Relaxed structures from a DFT study of CCC(CH2)CO adsorbed on Ru(10-15)

They can include metastable forms and reference structures, such as a clean host or a free molecule. Learned potentials proposed many of the starting structures, and made any amorphous part.

A slab (C5H2ORu80), relaxed in rev-vdW-DF2 with the first 40 atoms held:
88
Lattice="12.5651 0 0 -1.1695 10.7792 0 0 0 22.5" pbc="T T F"
Ru 6.883 0.747 6
Ru 6.591 3.442 6
Ru 6.299 6.136 6
Ru 6.006 8.831 6
Ru 0.308 0.034 6.134
Ru 0.016 2.728 6.134
Ru -0.276 5.423 6.134
Ru -0.569 8.118 6.134
Ru 4.544 1.856 6.804
Ru 4.252 4.551 6.804
Ru 3.96 7.246 6.804
Ru 3.667 9.941 6.804
Ru 10.535 1.143 6.937
Ru 10.242 3.838 6.937
Ru 9.95 6.533 6.937
Ru 9.657 9.227 6.937
Ru 2.498 0.271 7.607
Ru 2.205 2.966 7.607
Ru 1.913 5.661 7.607
Ru 1.621 8.355 7.607
Ru 8.196 2.252 7.741
Ru 7.903 4.947 7.741
Ru 7.611 7.642 7.741
Ru 7.318 10.337 7.741
Ru 0.159 1.381 8.411
Ru -0.134 4.075 8.411
Ru -0.426 6.77 8.411
Ru -0.718 9.465 8.411
Ru 6.149 0.667 8.544
Ru 5.857 3.362 8.544
Ru 5.564 6.057 8.544
Ru 5.272 8.752 8.544
Ru 10.385 2.49 9.214
Ru 10.092 5.185 9.214
Ru 9.8 7.88 9.214
Ru 9.508 10.574 9.214
Ru 3.81 1.777 9.348
Ru 3.518 4.471 9.348
Ru 3.225 7.166 9.348
Ru 2.933 9.861 9.348
Ru 8.345 0.909 10.008
Ru 8.034 3.6 10.009
Ru 7.747 6.296 10.003
Ru 7.463 8.982 10.001
Ru 1.763 0.192 10.111
Ru 1.48 2.893 10.126
Ru 1.183 5.586 10.118
Ru 0.89 8.285 10.116
Ru 6.009 2.022 10.813
Ru 5.695 4.718 10.781
Ru 5.418 7.408 10.801
Ru 5.122 10.094 10.805
Ru 11.985 1.289 10.944
Ru 11.703 3.982 10.934
Ru 11.402 6.675 10.945
Ru 11.096 9.385 10.957
Ru 3.922 0.418 11.639
Ru 3.342 5.806 11.649
Ru 3.053 8.518 11.645
Ru 3.637 3.121 11.652
Ru 9.362 5.15 11.729
Ru 9.042 7.795 11.727
Ru 8.764 10.461 11.677
Ru 9.623 2.395 11.795
Ru 1.596 1.537 12.328
Ru 1.314 4.262 12.343
Ru 1.039 6.961 12.322
Ru 0.67 9.614 12.344
Ru 7.552 0.773 12.524
Ru 6.956 6.224 12.475
Ru 6.674 8.874 12.468
Ru 7.244 3.52 12.565
Ru 11.905 2.629 13.14
Ru 11.573 5.338 13.123
Ru 11.324 7.993 13.096
Ru 11.032 10.744 13.14
Ru 5.258 1.946 13.242
Ru 5.019 4.629 13.23
Ru 4.725 7.322 13.228
Ru 4.404 9.99 13.24
C 10.05 3.992 13.347
C 8.946 3.175 13.716
C 10.64 1.47 14.234
C 9.192 1.831 14.201
C 8.143 0.943 14.64
O 11.056 0.404 14.823
H 8.478 0 15.082
H 7.323 1.425 15.187

A slab (C5H2ORu80), relaxed in rev-vdW-DF2 with the first 40 atoms held:
88
Lattice="12.5651 0 0 -1.1695 10.7792 0 0 0 22.5" pbc="T T F"
Ru 6.883 0.747 6
Ru 6.591 3.442 6
Ru 6.299 6.136 6
Ru 6.006 8.831 6
Ru 0.308 0.034 6.134
Ru 0.016 2.728 6.134
Ru -0.276 5.423 6.134
Ru -0.569 8.118 6.134
Ru 4.544 1.856 6.804
Ru 4.252 4.551 6.804
Ru 3.96 7.246 6.804
Ru 3.667 9.941 6.804
Ru 10.535 1.143 6.937
Ru 10.242 3.838 6.937
Ru 9.95 6.533 6.937
Ru 9.657 9.227 6.937
Ru 2.498 0.271 7.607
Ru 2.205 2.966 7.607
Ru 1.913 5.661 7.607
Ru 1.621 8.355 7.607
Ru 8.196 2.252 7.741
Ru 7.903 4.947 7.741
Ru 7.611 7.642 7.741
Ru 7.318 10.337 7.741
Ru 0.159 1.381 8.411
Ru -0.134 4.075 8.411
Ru -0.426 6.77 8.411
Ru -0.718 9.465 8.411
Ru 6.149 0.667 8.544
Ru 5.857 3.362 8.544
Ru 5.564 6.057 8.544
Ru 5.272 8.752 8.544
Ru 10.385 2.49 9.214
Ru 10.092 5.185 9.214
Ru 9.8 7.88 9.214
Ru 9.508 10.574 9.214
Ru 3.81 1.777 9.348
Ru 3.518 4.471 9.348
Ru 3.225 7.166 9.348
Ru 2.933 9.861 9.348
Ru 8.326 0.902 10.008
Ru 8.053 3.598 10.009
Ru 7.755 6.303 10.001
Ru 7.455 8.987 10.002
Ru 1.769 0.185 10.121
Ru 1.478 2.88 10.125
Ru 1.178 5.581 10.111
Ru 0.893 8.267 10.116
Ru 6.015 2.011 10.81
Ru 5.702 4.716 10.806
Ru 5.419 7.402 10.8
Ru 5.11 10.087 10.784
Ru 11.992 1.315 10.935
Ru 11.69 4.006 10.945
Ru 11.105 9.399 10.945
Ru 11.389 6.687 10.956
Ru 3.929 0.431 11.649
Ru 3.633 3.127 11.64
Ru 3.336 5.814 11.646
Ru 3.053 8.512 11.644
Ru 9.342 5.138 11.678
Ru 9.041 7.799 11.726
Ru 8.785 10.452 11.73
Ru 9.621 2.42 11.795
Ru 1.612 1.507 12.344
Ru 1.308 4.228 12.327
Ru 0.966 6.922 12.341
Ru 0.747 9.592 12.325
Ru 7.25 3.563 12.522
Ru 6.96 6.239 12.467
Ru 6.665 8.889 12.477
Ru 7.537 0.813 12.567
Ru 11.902 2.679 13.139
Ru 11.621 5.347 13.141
Ru 11.312 8.095 13.095
Ru 10.985 10.742 13.123
Ru 5.262 1.924 13.243
Ru 4.978 4.664 13.24
Ru 4.723 7.337 13.226
Ru 4.434 10.03 13.229
C 10.379 0.952 13.348
C 9.126 1.515 13.717
C 9.082 2.881 14.2
C 10.419 3.541 14.233
C 7.869 3.53 14.635
O 10.598 4.671 14.824
H 8.001 4.523 15.076
H 7.17 2.888 15.185

A slab (C5H2ORu80), relaxed in rev-vdW-DF2 with the first 40 atoms held:
88
Lattice="12.5651 0 0 -1.1695 10.7792 0 0 0 22.5" pbc="T T F"
Ru 6.883 0.747 6
Ru 6.591 3.442 6
Ru 6.299 6.136 6
Ru 6.006 8.831 6
Ru 0.308 0.034 6.134
Ru 0.016 2.728 6.134
Ru -0.276 5.423 6.134
Ru -0.569 8.118 6.134
Ru 4.544 1.856 6.804
Ru 4.252 4.551 6.804
Ru 3.96 7.246 6.804
Ru 3.667 9.941 6.804
Ru 10.535 1.143 6.937
Ru 10.242 3.838 6.937
Ru 9.95 6.533 6.937
Ru 9.657 9.227 6.937
Ru 2.498 0.271 7.607
Ru 2.205 2.966 7.607
Ru 1.913 5.661 7.607
Ru 1.621 8.355 7.607
Ru 8.196 2.252 7.741
Ru 7.903 4.947 7.741
Ru 7.611 7.642 7.741
Ru 7.318 10.337 7.741
Ru 0.159 1.381 8.411
Ru -0.134 4.075 8.411
Ru -0.426 6.77 8.411
Ru -0.718 9.465 8.411
Ru 6.149 0.667 8.544
Ru 5.857 3.362 8.544
Ru 5.564 6.057 8.544
Ru 5.272 8.752 8.544
Ru 10.385 2.49 9.214
Ru 10.092 5.185 9.214
Ru 9.8 7.88 9.214
Ru 9.508 10.574 9.214
Ru 3.81 1.777 9.348
Ru 3.518 4.471 9.348
Ru 3.225 7.166 9.348
Ru 2.933 9.861 9.348
Ru 8.343 0.905 10.016
Ru 8.053 3.602 10.014
Ru 7.73 6.278 9.986
Ru 7.466 9.015 10.02
Ru 1.763 0.193 10.116
Ru 1.47 2.893 10.108
Ru 1.182 5.583 10.114
Ru 0.88 8.285 10.12
Ru 5.992 2.005 10.806
Ru 5.71 4.7 10.794
Ru 5.419 7.401 10.818
Ru 5.123 10.1 10.808
Ru 11.41 6.681 10.937
Ru 11.106 9.382 10.945
Ru 11.974 1.294 10.955
Ru 11.663 4.001 10.956
Ru 3.922 0.418 11.647
Ru 3.626 3.114 11.638
Ru 3.336 5.812 11.641
Ru 3.048 8.508 11.638
Ru 9.618 2.425 11.733
Ru 9.015 7.817 11.672
Ru 9.355 5.079 11.797
Ru 8.728 10.515 11.819
Ru 1.602 1.555 12.318
Ru 1.278 4.229 12.328
Ru 1.019 6.935 12.336
Ru 0.695 9.633 12.36
Ru 7.526 0.84 12.485
Ru 7.233 3.466 12.484
Ru 6.907 6.173 12.565
Ru 6.657 8.895 12.584
Ru 11.91 2.67 13.104
Ru 11.65 5.349 13.111
Ru 11.301 8.013 13.086
Ru 11.055 10.766 13.141
Ru 5.29 1.93 13.237
Ru 4.998 4.616 13.23
C 8.809 6.41 13.24
Ru 4.668 7.287 13.247
Ru 4.381 10.04 13.24
C 9.349 7.637 13.76
C 9.071 10.109 13.812
C 8.484 8.764 14.139
O 10.783 0.103 14.686
C 7.206 8.711 14.761
H 6.901 7.765 15.217
H 6.862 9.61 15.28
